Relaxed structures: P63/mmc Zr(10-10) on P21/c GeS2(001)

6 cells of Zr(10-10) on 1 of GeS2(001), with [1-210] along [100]; the film is strained by +4.5% and +3.8% in the plane and −2.8% along its normal. The learned potential PET-MAD placed the film on the substrate, for up to three pairs of terminations. DFT then relaxed up to 6 Å on each side of the interface, with the rest of the substrate held and the rest of the film rigid, and the same atoms of each slab alone.

The interface (Ge32S64Zr60), relaxed in r2SCAN+rVV10:
156
Lattice="6.7167 0 0 0 16.1174 0 0 0 48" pbc="T T F"
S 4.19 5.237 7.275
S 0.811 5.28 7.282
S 2.165 1.76 7.429
S 5.541 8.606 7.557
S 1.497 14.319 7.633
S 4.841 12.149 7.709
S 4.791 15.656 8.548
S 1.433 10.85 8.619
Ge 2.595 16.022 8.583
Ge 5.853 4.895 8.698
Ge 2.499 5.55 8.682
Ge 5.955 10.474 8.688
Ge 1.343 2.411 9.405
Ge 1.462 12.935 9.366
Ge 4.803 13.602 9.384
S 5.87 2.808 9.461
Ge 4.719 7.967 9.538
S 2.524 7.586 9.58
S 2.47 4.095 10.345
S 5.807 6.244 10.461
S 1.758 0.553 10.555
S 5.147 9.828 10.674
S 3.112 13.293 10.791
S 6.496 13.305 10.774
S 0.726 2.716 13.087
S 4.127 2.712 13.068
S 2.064 6.241 13.162
S 5.468 15.525 13.344
S 1.42 9.818 13.36
S 4.747 11.985 13.519
Ge 2.501 8.097 14.303
S 4.699 8.467 14.25
S 1.357 13.26 14.403
Ge 2.426 2.441 14.473
Ge 5.768 3.103 14.505
Ge 5.881 13.653 14.482
Ge 1.264 5.595 15.148
Ge 1.376 11.161 15.125
S 5.787 5.201 15.226
Ge 4.718 10.5 15.157
Ge 4.643 0.039 15.326
S 2.446 0.409 15.379
S 2.397 3.926 16.11
S 5.724 1.759 16.269
S 1.676 7.466 16.285
S 6.418 10.775 16.542
S 5.081 14.3 16.468
S 3.017 10.771 16.561
S 0.641 5.343 18.817
S 4.042 5.347 18.798
S 1.978 1.818 18.892
S 5.383 8.651 19.074
S 1.335 14.358 19.09
S 4.662 12.191 19.249
S 4.613 15.709 19.98
Ge 2.416 16.079 20.033
S 1.271 10.916 20.133
Ge 5.683 4.956 20.234
Ge 2.341 5.618 20.203
Ge 5.795 10.523 20.211
Ge 1.178 2.464 20.878
Ge 1.291 13.015 20.855
Ge 4.633 13.676 20.886
S 5.702 2.857 20.956
S 2.36 7.65 21.109
Ge 4.558 8.02 21.056
S 2.312 4.132 21.84
S 1.59 0.592 22.015
S 5.638 6.3 21.999
S 4.995 9.876 22.197
S 2.931 13.405 22.291
S 6.332 13.402 22.272
S 0.55 8.986 24.418
S 4.226 7.912 24.633
S 2.94 2.151 24.853
S 5.245 4.368 25.116
S 6.459 0.103 25.185
S 1.649 5.583 25.234
Ge 2.165 7.774 25.335
S 4.755 11.223 25.504
Ge 0.742 2.152 25.815
Ge 6.18 6.16 26.114
Ge 4.242 0.394 26.182
Ge 3.368 3.966 26.246
Ge 5.582 9.161 26.154
Ge 2.696 11.272 26.403
Ge 0.16 14.069 26.369
S 2.068 8.829 27.338
S 5.047 1.884 28.002
S 5.175 14.632 28.04
S 1.808 14.688 28.015
S 1.677 1.846 28.105
S 0.119 5.756 28.608
S 3.528 6.026 28.578
S 0.145 11.232 28.682
S 3.488 11.223 28.747
Zr 3.404 3.469 29.115
Zr 0.146 8.593 29.108
Zr 3.556 8.533 29.36
Zr 0.076 3.24 29.477
Zr 3.48 13.736 29.688
Zr 0.148 13.781 29.749
Zr 1.838 0.291 30.096
Zr 5.09 0.315 30.054
Zr 1.821 5.869 30.476
Zr 5.165 5.877 30.497
Zr 1.787 11.108 30.588
Zr 5.208 11.105 30.569
Zr 1.84 3.136 32.106
Zr 5.068 3.127 32.1
Zr 1.786 8.43 32.083
Zr 5.219 8.445 32.086
Zr 1.829 13.794 32.303
Zr 5.143 13.792 32.292
Zr 0.107 0.431 32.846
Zr 3.473 0.394 32.935
Zr 0.125 5.705 33.083
Zr 3.474 5.79 33.106
Zr 3.499 11.072 33.123
Zr 0.128 11.111 33.157
Zr 0.123 3.073 34.906
Zr 3.481 3.073 34.906
Zr 0.123 8.445 34.906
Zr 3.481 8.445 34.906
Zr 0.123 13.818 34.906
Zr 3.481 13.818 34.906
Zr 1.803 0.387 35.745
Zr 5.161 0.387 35.745
Zr 1.803 5.759 35.745
Zr 5.161 5.759 35.745
Zr 1.803 11.132 35.745
Zr 5.161 11.132 35.745
Zr 1.795 3.079 37.669
Zr 5.154 3.079 37.669
Zr 1.795 8.451 37.669
Zr 5.154 8.451 37.669
Zr 1.795 13.824 37.669
Zr 5.154 13.824 37.669
Zr 0.117 0.392 38.404
Zr 3.476 0.392 38.404
Zr 0.117 5.765 38.404
Zr 3.476 5.765 38.404
Zr 0.117 11.137 38.404
Zr 3.476 11.137 38.404
Zr 0.11 3.076 40.25
Zr 3.468 3.076 40.25
Zr 0.11 8.449 40.25
Zr 3.468 8.449 40.25
Zr 0.11 13.821 40.25
Zr 3.468 13.821 40.25
Zr 1.788 0.39 40.903
Zr 5.146 0.39 40.903
Zr 1.788 5.763 40.903
Zr 5.146 5.763 40.903
Zr 1.788 11.135 40.903
Zr 5.146 11.135 40.903

The strained slab of P63/mmc Zr(10-10) alone (Zr60), relaxed in r2SCAN+rVV10:
60
Lattice="6.7167 0 0 0 16.1174 0 0 0 24" pbc="T T F"
Zr 0.039 2.357 6.551
Zr 3.401 2.357 6.551
Zr 0.049 7.729 6.55
Zr 3.395 7.73 6.552
Zr 0.039 13.103 6.55
Zr 3.399 13.102 6.55
Zr 1.721 5.298 6.896
Zr 5.08 5.301 6.9
Zr 1.718 10.671 6.9
Zr 5.077 10.675 6.898
Zr 1.72 16.045 6.898
Zr 5.078 16.042 6.899
Zr 1.721 3.204 8.905
Zr 5.079 3.204 8.907
Zr 1.721 8.577 8.909
Zr 5.081 8.576 8.902
Zr 1.72 13.949 8.905
Zr 5.078 13.948 8.907
Zr 0.041 0.584 9.481
Zr 3.398 0.584 9.481
Zr 0.04 5.957 9.481
Zr 3.4 5.957 9.481
Zr 0.04 11.329 9.482
Zr 3.398 11.329 9.482
Zr 0.045 3.179 11.498
Zr 3.403 3.179 11.498
Zr 0.045 8.552 11.498
Zr 3.403 8.552 11.498
Zr 0.045 13.924 11.498
Zr 3.403 13.924 11.498
Zr 1.725 0.493 12.337
Zr 5.083 0.493 12.337
Zr 1.725 5.866 12.337
Zr 5.083 5.866 12.337
Zr 1.725 11.238 12.337
Zr 5.083 11.238 12.337
Zr 1.717 3.185 14.262
Zr 5.075 3.185 14.262
Zr 1.717 8.558 14.262
Zr 5.075 8.558 14.262
Zr 1.717 13.93 14.262
Zr 5.075 13.93 14.262
Zr 0.04 0.499 14.997
Zr 3.398 0.499 14.997
Zr 0.04 5.871 14.997
Zr 3.398 5.871 14.997
Zr 0.04 11.244 14.997
Zr 3.398 11.244 14.997
Zr 0.032 3.183 16.843
Zr 3.39 3.183 16.843
Zr 0.032 8.555 16.843
Zr 3.39 8.555 16.843
Zr 0.032 13.928 16.843
Zr 3.39 13.928 16.843
Zr 1.71 0.497 17.495
Zr 5.068 0.497 17.495
Zr 1.71 5.869 17.495
Zr 5.068 5.869 17.495
Zr 1.71 11.242 17.495
Zr 5.068 11.242 17.495
